Relaxed structures from a DFT study of an O vacancy near the interface of amorphous SiO2 on amorphous InGaZnO4 (model 2)

They can include metastable forms and reference structures, such as a clean host or a free molecule. Learned potentials proposed many of the starting structures, and made any amorphous part.

A reaction's end (Ga20HIn20O149Si35Zn20, net moment 1 μB), relaxed in r2SCAN:
245
Lattice="11 0 0 0 11 0 0 0 26.7144" pbc="T T T"
O 6.984 1.423 0.142
In 8.412 5.767 0.101
O 3.507 9.025 0.137
In 10.985 9.013 0.053
Zn 9.021 1.135 0.232
O 7.25 3.928 0.523
Zn 10.73 3.486 0.616
O 6.72 6.89 0.744
O 6.789 9.463 0.9
Zn 5.893 0.154 0.98
O 9.741 10.52 0.989
Ga 2.537 10.496 1.099
Zn 2.647 7.536 1.231
O 9.721 7.777 1.273
Zn 2.352 2.534 1.733
O 3.958 6.234 1.694
O 4.223 0.024 1.784
O 9.531 2.385 1.781
O 1.431 9.152 1.807
O 1.018 4.052 2.012
O 1.618 0.83 2.146
O 9.076 5.309 2.103
In 8.487 9.212 2.261
Zn 10.556 0.714 2.447
Zn 10.699 6.549 2.363
In 7.895 3.428 2.582
In 5.722 6.657 2.595
O 1.483 6.82 2.947
O 3.537 3.318 2.963
In 2.844 5.236 3.195
O 6.602 1.992 3.351
O 7.47 7.635 3.461
Ga 4.559 10.256 3.462
O 8.937 10.808 3.536
Ga 1.621 8.58 3.638
O 6.75 5.062 3.654
O 3.524 8.752 3.712
In 0.063 3.606 3.804
Ga 8.489 5.973 3.847
O 6.36 10.183 3.758
Zn 4.824 2.397 4.019
Zn 1.912 0.814 4.246
O 0.164 1.629 4.252
Ga 7.364 0.662 4.417
O 9.142 4.061 4.41
O 4.443 6.257 4.429
O 10.063 6.735 4.434
O 3.849 0.631 4.474
O 0.907 10.005 4.621
O 1.55 4.636 5.085
Zn 6.883 8.679 5.118
Zn 10.084 0.088 5.153
Ga 5.738 5.149 5.345
Ga 3.717 7.718 5.455
O 8.626 1.338 5.65
O 4.58 3.638 5.608
O 1.79 7.779 5.555
O 5.022 9.021 5.969
Ga 2.774 3.611 6.132
In 0.258 6.324 6.12
O 8.315 9.566 6.097
O 6.164 0.978 6.227
O 6.659 6.75 6.158
O 2.374 1.793 6.306
In 9.025 3.241 6.414
O 7.044 4.243 6.434
In 4.284 0.102 6.498
Ga 1.093 9.476 6.469
O 10.978 10.964 6.946
O 3.97 6.679 7.043
O 9.564 5.298 7.152
Zn 7.83 0.395 7.274
Zn 6.127 2.701 7.267
Ga 7.748 5.808 7.349
O 2.684 9.91 7.268
Ga 0.891 1.476 7.422
O 10.877 3.004 7.434
Zn 5.552 7.764 7.494
O 10.893 8.328 7.493
Ga 9.076 8.858 7.571
O 2.799 4.112 7.897
O 8.024 2.281 8.141
O 1.064 6.103 8.229
Ga 2.968 5.941 8.365
O 8.291 7.406 8.389
O 4.42 0.659 8.58
Zn 10.971 4.516 8.641
O 8.371 10.149 8.77
Zn 3.333 2.507 8.859
O 5.414 3.087 9.026
O 1.649 1.431 9.116
O 7.194 5.288 9.102
O 5.413 8.748 9.068
In 3.549 9.752 9.164
Ga 0.672 7.813 9.265
O 2.585 7.788 9.559
Ga 8.559 2.732 9.817
O 4.149 5.749 9.836
Ga 8.736 6.201 9.848
Ga 5.659 4.666 9.939
Zn 9.841 10.653 9.966
O 0.434 9.549 10.137
O 9.943 1.567 10.186
O 9.462 4.408 10.216
In 7.054 9.022 10.263
In 5.248 1.375 10.439
O 10.418 7.013 10.392
Ga 0.68 2.042 10.523
O 3.657 2.694 10.849
O 1.004 3.852 10.907
O 3.514 10.683 11.046
Ga 3.717 7.132 11.099
O 7.351 2.216 11.153
O 7.92 7.207 11.176
O 6.105 10.665 11.338
O 8.74 9.862 11.5
Ga 2.727 3.983 11.66
In 1.599 10.203 11.737
O 5.94 4.782 11.78
O 5.318 7.885 11.866
Zn 10.488 4.574 11.965
O 0.851 1.151 12.123
In 9.695 8.116 12.161
O 2.756 8.368 12.241
O 2.952 5.767 12.254
In 7.659 0.475 12.452
Zn 6.936 3.443 12.739
In 4.468 9.708 12.706
In 6.713 6.48 12.752
O 10.808 6.301 12.972
Zn 1.601 7.157 13.182
O 2.605 3.466 13.437
O 0.354 8.999 13.365
O 6.233 1.866 13.557
O 8.091 4.78 13.685
O 8.23 7.68 13.746
O 10.382 3.609 13.811
O 2.424 10.569 13.783
O 8.97 0.688 13.94
In 0.978 2.135 13.908
H 10.526 6.147 13.886
O 5.611 10.482 14.224
In 3.533 5.095 14.259
O 5.351 6.204 14.428
Si 1.172 9.882 14.511
Si 5.631 0.993 14.795
Si 9.147 4.147 14.793
O 0.177 0.061 15.045
O 2.215 6.553 15.054
O 4.17 1.556 15.234
Si 9.543 10.959 15.224
Si 8.271 8.061 15.316
O 9.05 9.449 15.446
O 8.322 2.975 15.538
O 4.14 8.216 15.645
Si 5.391 7.189 15.746
O 1.645 2.485 15.759
O 1.564 8.972 15.783
O 6.74 8.036 15.859
O 6.589 1.115 16.116
Si 2.617 7.789 16.056
Si 3.175 2.416 16.151
O 3.87 3.993 16.175
O 9.093 7.027 16.224
O 9.188 0.737 16.59
Si 7.976 1.797 16.589
Si 9.395 5.583 16.888
O 5.153 6.176 16.986
Si 4.637 4.724 17.464
O 2.636 7.463 17.618
O 3.187 1.915 17.673
O 8.141 5.025 17.779
O 5.856 3.814 17.925
O 10.518 5.931 18.037
O 7.95 2.387 18.088
O 0.765 0.708 18.38
Si 7.36 3.818 18.529
O 3.595 4.844 18.663
Si 2.024 1.707 18.773
O 1.387 3.118 19.233
Si 2.533 7.859 19.184
O 9.867 9.707 19.201
O 2.954 9.392 19.452
Si 10.855 10.981 19.528
Si 10.792 6.428 19.577
O 1.036 7.458 19.607
O 2.89 1.019 19.958
O 7.38 3.946 20.131
O 3.535 6.997 20.096
Si 3.743 5.41 20.186
O 9.921 1.064 20.311
O 9.62 7.327 20.282
O 0.101 5.08 20.443
Si 9.264 8.9 20.529
Si 2.546 10.548 20.526
Si 1.222 3.916 20.634
O 0.948 10.451 20.617
O 5.214 5.218 20.746
O 7.675 8.971 20.912
O 2.617 4.646 21.043
Si 6.475 4.457 21.383
Si 9.388 0.502 21.747
O 7.765 0.467 21.821
O 0.93 2.789 21.753
O 9.803 9.882 21.769
O 3.184 10.436 21.975
O 5.883 3.219 22.233
Si 7.23 9.948 22.17
O 7.298 5.487 22.279
O 5.638 9.825 22.276
O 10.026 1.412 22.915
Si 4.407 10.571 23.003
Si 0.43 2.197 23.165
O 4.895 1.068 23.349
O 9.593 4.956 23.393
O 8.828 7.381 23.36
Si 8.249 5.868 23.53
Si 5.318 2.599 23.599
O 7.835 9.697 23.662
O 1.372 1.176 24.018
O 3.959 3.327 24.166
O 0.431 3.43 24.191
O 0.93 5.958 24.271
Si 8.867 8.653 24.366
O 3.905 9.889 24.366
Si 10.758 4.852 24.485
O 6.468 2.797 24.737
O 3.196 7.331 24.788
O 10.301 9.168 24.823
O 7.555 5.633 24.938
Si 2.044 6.346 25.382
Si 3.991 8.631 25.369
O 5.57 8.281 25.455
Si 1.206 1.241 25.648
Si 3.468 3.496 25.699
O 8.15 8.188 25.773
O 2.76 4.935 25.893
O 10.226 4.868 26.037
O 10.788 1.808 26.19
O 2.383 2.338 26.232
O 1.533 10.782 26.255
Si 6.377 2.887 26.362
Si 6.734 8.232 26.544
O 1.291 7.118 26.586
O 4.768 3.158 26.651

A reaction's end (Ga20HIn20O149Si35Zn20, net moment 1 μB), relaxed in r2SCAN:
245
Lattice="11 0 0 0 11 0 0 0 26.7144" pbc="T T T"
In 8.367 5.809 0.094
In 10.987 9.036 0.089
Zn 9.012 1.171 0.231
O 6.975 1.473 0.153
O 3.518 9.066 0.171
O 7.224 3.973 0.545
Zn 10.701 3.543 0.61
O 6.66 6.922 0.743
O 6.78 9.508 0.922
Zn 5.899 0.213 1.022
O 9.727 10.555 0.984
Ga 2.532 10.534 1.108
Zn 2.661 7.576 1.259
O 9.719 7.819 1.315
Zn 2.333 2.552 1.718
O 3.935 6.229 1.683
O 4.215 0.066 1.795
O 9.528 2.421 1.789
O 1.429 9.19 1.818
O 1.002 4.081 2.011
O 9.055 5.334 2.089
O 1.604 0.854 2.159
In 8.469 9.232 2.269
Zn 10.545 0.727 2.442
Zn 10.683 6.553 2.361
In 7.87 3.434 2.58
In 5.691 6.65 2.593
O 1.465 6.834 2.935
O 3.509 3.317 2.964
In 2.805 5.234 3.173
O 6.579 1.979 3.329
O 7.443 7.631 3.446
Ga 4.547 10.245 3.447
O 8.916 10.82 3.528
O 6.727 5.055 3.629
Ga 1.609 8.585 3.635
O 3.52 8.737 3.688
O 6.348 10.177 3.741
In 0.03 3.594 3.777
Ga 8.465 5.981 3.83
Zn 4.796 2.374 3.998
O 0.135 1.628 4.245
Zn 1.899 0.826 4.258
Ga 7.336 0.66 4.42
O 9.121 4.067 4.39
O 4.411 6.237 4.407
O 10.04 6.737 4.421
O 3.844 0.606 4.476
O 0.897 10.007 4.611
Zn 10.062 0.077 5.138
O 1.516 4.629 5.056
Zn 6.865 8.669 5.097
Ga 5.706 5.12 5.312
Ga 3.697 7.697 5.44
O 1.774 7.764 5.528
O 8.614 1.337 5.629
O 4.549 3.618 5.58
O 5.014 8.99 5.946
Ga 2.742 3.594 6.096
In 0.227 6.317 6.098
O 6.633 6.713 6.101
O 8.3 9.551 6.067
O 6.163 0.939 6.197
O 2.338 1.777 6.237
In 9.018 3.236 6.393
O 7.02 4.206 6.382
Ga 1.067 9.463 6.449
In 4.29 0.044 6.484
O 10.956 10.947 6.922
O 3.96 6.652 7.014
O 9.533 5.295 7.105
Zn 6.128 2.663 7.225
O 2.674 9.855 7.237
Zn 7.849 0.374 7.264
Ga 7.715 5.773 7.296
Ga 0.871 1.464 7.373
O 10.878 3.003 7.378
O 10.851 8.295 7.421
Zn 5.557 7.72 7.464
Ga 9.034 8.815 7.543
O 2.772 4.081 7.859
O 8.02 2.256 8.094
O 1.059 6.082 8.15
Ga 2.95 5.913 8.329
O 8.187 7.385 8.34
O 4.421 0.566 8.551
Zn 0.022 4.471 8.64
O 8.363 10.108 8.747
Zn 3.332 2.476 8.828
O 1.668 1.398 9.034
O 5.37 3.021 8.956
O 7.16 5.22 9.037
O 5.408 8.693 9.034
In 3.53 9.67 9.139
Ga 0.654 7.784 9.199
O 2.564 7.725 9.551
Ga 8.591 2.667 9.768
O 4.105 5.695 9.792
Ga 8.709 6.127 9.773
Ga 5.611 4.61 9.854
O 0.507 9.534 10.008
Zn 9.853 10.55 9.956
O 9.96 1.485 10.101
O 9.489 4.348 10.089
O 10.333 7.011 10.207
In 7.058 8.896 10.237
In 5.239 1.26 10.399
Ga 0.693 1.978 10.455
O 1.08 3.799 10.737
O 3.669 2.582 10.815
O 7.332 2.067 11.029
O 3.514 10.57 11.024
Ga 3.682 7.056 11.112
O 7.885 7.077 11.136
O 6.101 10.543 11.296
O 8.764 9.696 11.452
Ga 2.769 3.912 11.605
O 5.803 4.702 11.693
In 1.586 10.081 11.709
Zn 10.631 4.661 11.814
O 5.304 7.799 11.829
O 0.877 1.048 12.008
O 2.959 5.68 12.226
In 9.68 7.903 12.194
O 2.741 8.274 12.299
In 7.669 0.345 12.365
Zn 6.771 3.293 12.549
In 6.687 6.347 12.706
In 4.462 9.614 12.701
O 10.804 6.255 12.821
Zn 1.474 7.045 13.193
O 8.018 4.581 13.316
O 0.332 9 13.299
O 6.132 1.729 13.398
O 10.349 3.292 13.366
O 2.639 3.389 13.377
O 2.372 10.599 13.75
In 1.041 2 13.806
O 8.175 7.556 13.752
O 8.818 0.422 13.962
In 3.496 5.053 14.236
O 5.556 10.405 14.244
Si 9.194 4.005 14.306
O 5.343 6.15 14.404
Si 1.143 9.849 14.464
Si 5.6 0.947 14.729
O 0.118 10.992 15.02
O 2.247 6.506 15.084
O 4.15 1.498 15.232
Si 9.495 10.774 15.236
Si 8.321 7.853 15.335
O 8.507 2.99 15.387
O 9.148 9.224 15.53
O 1.631 2.449 15.667
Si 5.41 7.13 15.731
O 4.17 8.176 15.666
O 1.584 8.938 15.712
O 6.791 7.914 15.9
O 6.609 1.24 15.98
Si 3.147 2.385 16.113
O 3.879 3.945 16.142
Si 2.631 7.769 16.053
O 9.093 6.698 16.15
Si 8.043 1.837 16.44
O 9.12 0.639 16.541
H 10.39 4.654 16.861
O 5.14 6.123 16.965
Si 4.66 4.663 17.433
Si 9.516 5.715 17.365
O 2.561 7.549 17.642
O 3.113 1.968 17.661
O 8.044 2.437 17.941
O 5.907 3.787 17.89
O 8.181 5.089 18.046
O 0.708 0.851 18.463
Si 7.392 3.773 18.549
O 10.309 6.578 18.471
O 3.638 4.811 18.648
Si 1.997 1.826 18.814
Si 2.646 7.962 19.207
O 1.403 3.251 19.299
O 9.864 9.825 19.401
O 3.033 9.509 19.461
Si 10.846 0.12 19.642
O 1.245 7.583 19.892
O 2.892 1.136 19.979
Si 10.9 6.708 19.962
O 3.759 7.073 19.953
Si 3.852 5.478 20.12
O 7.354 3.727 20.163
O 9.926 1.222 20.422
Si 2.579 10.651 20.532
O 0.169 5.224 20.581
Si 1.303 4.064 20.7
O 5.321 5.236 20.67
O 0.983 10.557 20.664
Si 9.355 9.108 20.809
O 9.875 7.585 20.855
O 2.706 4.813 21.039
O 7.753 9.139 21.107
Si 6.5 4.404 21.369
O 1.041 2.941 21.833
Si 9.38 0.736 21.881
O 7.76 0.642 22
O 9.86 10.152 21.992
O 3.224 10.517 21.976
O 7.371 5.418 22.244
O 5.802 3.257 22.26
Si 7.255 10.106 22.339
O 5.669 9.931 22.407
O 10.011 1.709 22.996
Si 4.386 10.645 23.064
Si 0.48 2.364 23.225
O 9.638 5.06 23.423
O 8.696 7.444 23.397
O 4.829 1.139 23.456
Si 8.235 5.887 23.53
Si 5.269 2.669 23.645
O 7.859 9.819 23.824
O 1.365 1.265 24.041
O 3.922 3.418 24.207
O 0.52 3.569 24.282
O 0.939 6.085 24.299
Si 8.846 8.677 24.436
O 3.833 9.936 24.394
Si 10.784 4.97 24.53
O 6.439 2.862 24.76
O 3.233 7.363 24.834
O 7.529 5.614 24.927
O 10.312 9.115 24.863
Si 2.055 6.413 25.421
Si 3.991 8.688 25.394
O 5.581 8.384 25.451
Si 1.193 1.291 25.67
Si 3.441 3.557 25.742
O 8.147 8.175 25.84
O 2.725 4.988 25.948
O 10.223 4.97 26.072
O 10.77 1.861 26.196
O 2.368 2.384 26.272
O 1.523 10.83 26.266
Si 6.353 2.934 26.382
O 1.3 7.183 26.621
Si 6.711 8.279 26.57
O 4.746 3.203 26.684

A reaction's end (Ga20HIn20O149Si35Zn20, net moment 1 μB), relaxed in r2SCAN:
245
Lattice="11 0 0 0 11 0 0 0 26.7144" pbc="T T T"
In 8.366 5.811 0.095
In 10.984 9.035 0.087
Zn 9.006 1.171 0.23
O 6.971 1.475 0.15
O 3.516 9.067 0.167
O 7.22 3.974 0.546
Zn 10.697 3.541 0.612
O 6.657 6.923 0.742
O 6.777 9.509 0.919
Zn 5.895 0.213 1.017
O 9.723 10.554 0.982
Ga 2.529 10.533 1.108
Zn 2.66 7.576 1.257
O 9.715 7.819 1.313
Zn 2.329 2.551 1.72
O 3.932 6.228 1.681
O 4.213 0.066 1.793
O 9.524 2.42 1.788
O 1.427 9.188 1.818
O 0.999 4.081 2.011
O 9.053 5.334 2.088
O 1.601 0.852 2.159
In 8.466 9.232 2.268
Zn 10.542 0.726 2.44
Zn 10.681 6.554 2.359
In 7.868 3.435 2.579
In 5.689 6.651 2.591
O 1.463 6.834 2.935
O 3.503 3.316 2.968
In 2.803 5.234 3.172
O 6.576 1.98 3.328
O 7.441 7.632 3.445
Ga 4.546 10.247 3.446
O 8.915 10.819 3.528
O 6.725 5.056 3.627
Ga 1.608 8.585 3.635
O 3.519 8.738 3.687
O 6.346 10.177 3.74
In 0.029 3.596 3.778
Ga 8.463 5.982 3.828
Zn 4.794 2.375 3.999
O 0.134 1.63 4.243
Zn 1.897 0.827 4.256
Ga 7.334 0.661 4.419
O 9.119 4.068 4.389
O 4.408 6.238 4.404
O 10.037 6.74 4.418
O 3.843 0.607 4.475
O 0.896 10.008 4.609
Zn 10.061 0.079 5.136
O 1.513 4.632 5.056
Zn 6.864 8.671 5.096
Ga 5.704 5.121 5.31
Ga 3.696 7.698 5.438
O 1.774 7.766 5.528
O 8.613 1.338 5.627
O 4.547 3.621 5.58
O 5.013 8.991 5.946
Ga 2.739 3.599 6.096
In 0.224 6.319 6.096
O 6.631 6.713 6.095
O 8.293 9.556 6.073
O 6.162 0.941 6.194
O 2.338 1.781 6.236
In 9.019 3.236 6.392
O 7.02 4.205 6.377
Ga 1.065 9.464 6.447
In 4.29 0.046 6.482
O 10.954 10.949 6.918
O 3.962 6.652 7.009
O 9.532 5.295 7.099
Zn 6.129 2.663 7.222
O 2.672 9.86 7.234
Zn 7.848 0.372 7.264
Ga 7.715 5.773 7.288
Ga 0.872 1.462 7.371
O 10.877 3.001 7.379
O 10.846 8.298 7.416
Zn 5.559 7.719 7.463
Ga 9.029 8.817 7.548
O 2.767 4.087 7.859
O 8.021 2.253 8.092
O 1.056 6.085 8.146
Ga 2.948 5.922 8.326
O 8.177 7.384 8.33
O 4.424 0.57 8.547
Zn 0.032 4.468 8.64
Zn 3.33 2.479 8.823
O 8.357 10.106 8.755
O 5.367 3.028 8.95
O 1.672 1.392 9.03
O 7.161 5.218 9.03
O 5.403 8.69 9.035
In 3.53 9.675 9.135
Ga 0.649 7.789 9.192
O 2.56 7.728 9.538
Ga 8.596 2.665 9.765
O 4.114 5.708 9.781
Ga 8.703 6.131 9.766
Ga 5.613 4.614 9.851
O 0.496 9.537 10.005
Zn 9.837 10.547 9.972
O 9.963 1.482 10.107
O 9.488 4.35 10.079
O 10.318 7.025 10.19
In 7.041 8.897 10.253
In 5.242 1.272 10.393
Ga 0.7 1.968 10.453
O 1.081 3.794 10.719
O 3.671 2.588 10.809
O 7.33 2.075 11.021
O 3.509 10.569 11.021
Ga 3.693 7.061 11.103
O 7.88 7.076 11.137
O 6.091 10.556 11.292
O 8.746 9.695 11.471
Ga 2.765 3.914 11.597
O 5.808 4.711 11.687
In 1.584 10.074 11.701
Zn 10.627 4.655 11.791
O 5.309 7.817 11.83
O 0.905 1.048 12.011
O 2.968 5.68 12.213
In 9.672 7.899 12.193
O 2.739 8.265 12.279
In 7.647 0.352 12.374
Zn 6.794 3.31 12.539
In 6.686 6.351 12.712
In 4.441 9.625 12.716
O 10.818 6.257 12.776
Zn 1.477 7.044 13.169
O 10.321 3.275 13.319
O 8.028 4.597 13.305
O 0.326 9.004 13.282
O 6.117 1.762 13.387
O 2.616 3.398 13.369
O 2.404 10.543 13.75
In 1.007 2.026 13.8
O 8.186 7.524 13.772
O 8.866 0.544 13.91
In 3.475 5.059 14.23
O 5.579 10.433 14.225
Si 9.209 4.019 14.282
O 5.312 6.172 14.388
Si 1.141 9.842 14.452
Si 5.603 0.975 14.721
O 0.133 0.018 14.977
H 9.891 5.076 15.018
O 2.21 6.5 15.08
O 4.149 1.506 15.233
Si 9.501 10.85 15.184
Si 8.267 7.931 15.336
O 8.511 3.047 15.387
O 9.082 9.317 15.441
O 4.109 8.188 15.649
O 1.626 2.459 15.656
Si 5.366 7.163 15.707
O 1.521 8.927 15.718
O 6.716 8.003 15.837
O 6.625 1.272 15.96
Si 3.141 2.398 16.106
O 3.874 3.959 16.131
Si 2.579 7.765 16.053
O 9.003 6.884 16.303
Si 8.053 1.887 16.422
O 9.146 0.701 16.502
O 5.133 6.148 16.945
Si 4.659 4.686 17.417
Si 9.473 5.771 17.385
O 2.53 7.548 17.645
O 3.105 1.986 17.654
O 8.047 2.472 17.929
O 5.903 3.807 17.876
O 8.148 5.139 18.103
O 0.709 0.861 18.461
O 10.35 6.551 18.498
Si 7.38 3.79 18.557
O 3.639 4.828 18.636
Si 1.997 1.837 18.812
Si 2.643 7.965 19.209
O 1.405 3.26 19.308
O 9.872 9.827 19.4
O 3.028 9.515 19.452
Si 10.849 0.127 19.64
O 3.772 7.083 19.939
O 1.261 7.582 19.927
O 2.899 1.141 19.969
Si 10.918 6.702 19.995
Si 3.862 5.488 20.11
O 7.336 3.703 20.168
O 9.924 1.227 20.418
Si 2.583 10.658 20.525
O 0.183 5.225 20.63
Si 1.32 4.065 20.714
O 5.332 5.246 20.658
O 0.987 10.569 20.663
Si 9.361 9.111 20.809
O 9.881 7.589 20.864
O 2.725 4.818 21.036
O 7.76 9.145 21.104
Si 6.492 4.399 21.37
O 1.07 2.934 21.842
Si 9.384 0.74 21.879
O 7.763 0.646 22.003
O 9.865 10.158 21.991
O 3.23 10.522 21.967
O 7.37 5.407 22.246
O 5.778 3.263 22.262
Si 7.259 10.109 22.337
O 5.673 9.934 22.406
O 10.019 1.715 22.991
Si 4.386 10.644 23.061
Si 0.489 2.363 23.228
O 9.635 5.054 23.426
O 8.691 7.438 23.396
O 4.827 1.137 23.462
Si 8.232 5.881 23.532
Si 5.258 2.67 23.648
O 7.863 9.818 23.822
O 1.367 1.261 24.048
O 3.91 3.413 24.212
O 0.522 3.567 24.286
O 0.935 6.083 24.3
Si 8.845 8.672 24.433
O 3.829 9.929 24.385
Si 10.782 4.967 24.531
O 6.43 2.868 24.76
O 3.231 7.358 24.836
O 7.526 5.611 24.93
O 10.312 9.106 24.86
Si 2.051 6.411 25.423
O 5.578 8.384 25.449
Si 3.988 8.686 25.391
Si 1.189 1.289 25.674
Si 3.434 3.556 25.748
O 8.144 8.174 25.839
O 2.718 4.986 25.955
O 10.221 4.968 26.073
O 10.766 1.859 26.197
O 2.362 2.381 26.28
O 1.517 10.827 26.269
Si 6.348 2.937 26.382
O 1.296 7.182 26.622
Si 6.708 8.279 26.568
O 4.741 3.203 26.688

A reaction's end (Ga20HIn20O149Si35Zn20, net moment 1 μB), relaxed in r2SCAN:
245
Lattice="11 0 0 0 11 0 0 0 26.7144" pbc="T T T"
In 8.409 5.763 0.085
O 3.523 9.041 0.142
In 10.998 9.025 0.056
Zn 9.038 1.147 0.232
O 6.998 1.425 0.151
O 7.266 3.927 0.52
Zn 10.739 3.499 0.615
O 6.726 6.894 0.741
O 6.805 9.467 0.905
Zn 5.904 0.155 0.986
O 9.756 10.535 0.993
Ga 2.551 10.509 1.107
Zn 2.661 7.551 1.23
O 9.74 7.801 1.288
Zn 2.363 2.545 1.725
O 3.966 6.242 1.69
O 4.236 0.036 1.797
O 9.545 2.398 1.785
O 1.446 9.164 1.81
O 1.026 4.067 2.016
O 9.084 5.321 2.093
O 1.633 0.842 2.157
In 8.5 9.227 2.265
Zn 10.573 0.724 2.448
Zn 10.712 6.554 2.354
In 7.902 3.433 2.582
In 5.729 6.664 2.59
O 1.494 6.829 2.943
O 3.544 3.326 2.959
In 2.85 5.243 3.191
O 6.609 2.004 3.367
O 7.477 7.643 3.456
Ga 4.567 10.267 3.475
O 8.945 10.822 3.538
O 6.757 5.069 3.642
Ga 1.632 8.588 3.64
O 3.536 8.76 3.712
In 0.068 3.614 3.801
Ga 8.496 5.982 3.835
O 6.369 10.195 3.76
Zn 4.824 2.402 4.025
Zn 1.923 0.832 4.265
O 0.17 1.641 4.251
Ga 7.371 0.67 4.428
O 9.15 4.068 4.404
O 4.443 6.265 4.417
O 10.073 6.734 4.425
O 3.861 0.635 4.497
O 0.92 10.017 4.618
O 1.548 4.646 5.081
Zn 6.888 8.685 5.116
Zn 10.089 0.101 5.156
Ga 5.734 5.15 5.33
Ga 3.724 7.724 5.457
O 1.797 7.786 5.547
O 4.569 3.654 5.595
O 8.632 1.35 5.655
O 5.032 9.028 5.966
Ga 2.771 3.627 6.142
In 0.256 6.342 6.121
O 6.648 6.743 6.125
O 8.318 9.579 6.087
O 6.173 0.982 6.246
O 2.369 1.809 6.302
In 9.033 3.255 6.415
O 7.043 4.234 6.411
In 4.299 0.096 6.524
Ga 1.096 9.493 6.465
O 10.992 10.986 6.936
O 3.979 6.688 7.036
O 9.555 5.319 7.124
Zn 7.853 0.405 7.291
Zn 6.15 2.704 7.283
Ga 7.735 5.807 7.322
O 2.693 9.9 7.272
Ga 0.89 1.5 7.429
O 10.888 3.037 7.42
O 10.875 8.335 7.444
Zn 5.568 7.766 7.494
Ga 9.054 8.852 7.567
O 2.818 4.128 7.902
O 8.043 2.292 8.143
O 1.067 6.107 8.187
O 8.211 7.415 8.344
Ga 2.974 5.965 8.369
O 4.412 0.65 8.601
Zn 10.966 4.535 8.664
O 8.375 10.144 8.771
Zn 3.336 2.518 8.875
O 5.411 3.083 9.024
O 1.651 1.464 9.113
O 7.19 5.262 9.068
O 5.42 8.771 9.05
Ga 0.664 7.837 9.226
In 3.538 9.739 9.185
O 2.573 7.766 9.545
Ga 8.588 2.734 9.825
O 4.17 5.775 9.821
Ga 8.708 6.203 9.815
Ga 5.658 4.668 9.936
O 0.5 9.597 10.042
Zn 9.841 10.612 9.993
O 9.951 1.541 10.175
O 9.487 4.416 10.173
O 10.332 7.09 10.241
In 7.037 8.998 10.29
In 5.274 1.377 10.447
Ga 0.676 2.031 10.541
O 3.677 2.668 10.857
O 1.014 3.841 10.9
O 7.364 2.201 11.136
Ga 3.685 7.106 11.132
O 3.49 10.623 11.07
O 7.871 7.168 11.157
O 6.101 10.662 11.321
O 8.741 9.798 11.501
Ga 2.726 3.931 11.684
In 1.561 10.16 11.749
O 5.946 4.761 11.764
O 5.283 7.893 11.87
Zn 10.561 4.725 11.97
O 0.88 1.144 12.131
O 2.982 5.706 12.244
In 9.662 8.011 12.216
O 2.69 8.295 12.271
In 7.65 0.435 12.451
Zn 6.975 3.439 12.735
In 6.683 6.462 12.76
In 4.394 9.671 12.768
O 10.745 6.366 12.89
Zn 1.456 7.08 13.169
O 0.304 9.109 13.311
O 6.216 1.867 13.507
O 2.592 3.437 13.457
O 8.065 4.818 13.653
O 8.1 7.742 13.742
O 10.371 3.632 13.781
O 2.455 10.521 13.799
O 8.998 0.726 13.888
In 0.91 2.162 13.915
O 5.618 10.496 14.197
In 3.489 5.099 14.262
O 5.311 6.215 14.426
Si 1.153 9.888 14.494
Si 5.631 1.012 14.766
Si 9.168 4.237 14.752
O 0.182 0.088 15.038
O 2.186 6.531 15.053
O 4.172 1.565 15.222
Si 9.541 10.992 15.189
Si 8.202 8.111 15.31
O 8.993 9.5 15.406
O 8.34 3.045 15.499
O 4.082 8.238 15.605
Si 5.34 7.218 15.733
O 1.628 2.463 15.759
O 1.486 8.943 15.756
O 6.674 8.082 15.875
Si 2.565 7.783 16.029
O 6.61 1.161 16.065
Si 3.161 2.413 16.135
O 3.833 4.001 16.164
O 9.025 7.098 16.235
O 9.198 0.793 16.543
Si 7.992 1.861 16.538
Si 9.378 5.645 16.844
O 5.086 6.208 16.975
Si 4.612 4.739 17.44
O 2.604 7.479 17.598
O 3.188 1.914 17.661
O 5.858 3.84 17.843
O 8.143 5.071 17.758
O 7.955 2.431 18.048
O 10.514 5.978 17.994
O 0.768 0.705 18.377
Si 7.35 3.859 18.476
O 3.609 4.825 18.675
Si 2.026 1.708 18.762
O 1.385 3.116 19.225
Si 2.518 7.87 19.163
O 9.866 9.714 19.199
O 2.949 9.401 19.437
Si 10.779 6.441 19.543
Si 10.861 10.981 19.527
O 1.027 7.468 19.606
O 2.892 1.025 19.953
O 7.314 3.988 20.078
O 3.528 7.008 20.065
Si 3.728 5.422 20.186
O 9.933 1.062 20.32
O 9.607 7.33 20.265
O 0.077 5.081 20.4
Si 9.261 8.901 20.521
Si 2.549 10.552 20.516
Si 1.203 3.926 20.616
O 0.952 10.453 20.619
O 5.177 5.246 20.804
O 7.674 8.981 20.917
O 2.586 4.673 21.034
Si 6.463 4.476 21.372
H 9.083 3.323 21.593
O 0.924 2.806 21.75
O 7.784 0.474 21.838
Si 9.408 0.495 21.755
O 9.807 9.87 21.769
O 3.194 10.438 21.965
O 5.902 3.227 22.233
Si 7.241 9.957 22.178
O 7.316 5.494 22.26
O 5.649 9.837 22.288
O 10.072 1.364 22.941
Si 4.41 10.582 22.998
Si 0.449 2.2 23.164
O 4.891 1.082 23.345
O 9.608 4.984 23.398
O 8.828 7.393 23.358
Si 8.252 5.879 23.519
Si 5.33 2.607 23.595
O 7.842 9.706 23.675
O 1.414 1.203 24.026
O 3.978 3.344 24.172
O 0.425 3.433 24.193
O 0.951 5.96 24.277
Si 8.876 8.66 24.369
O 3.907 9.902 24.365
Si 10.772 4.862 24.487
O 6.48 2.788 24.739
O 3.212 7.342 24.798
O 10.312 9.172 24.829
O 7.552 5.635 24.925
Si 2.061 6.355 25.388
Si 4.003 8.648 25.37
O 5.584 8.302 25.457
Si 1.227 1.258 25.653
Si 3.488 3.51 25.704
O 8.166 8.184 25.779
O 2.779 4.947 25.904
O 10.235 4.881 26.04
O 10.808 1.82 26.198
O 2.4 2.355 26.246
O 1.549 10.798 26.262
Si 6.39 2.885 26.361
Si 6.748 8.239 26.545
O 1.302 7.128 26.59
O 4.785 3.164 26.657
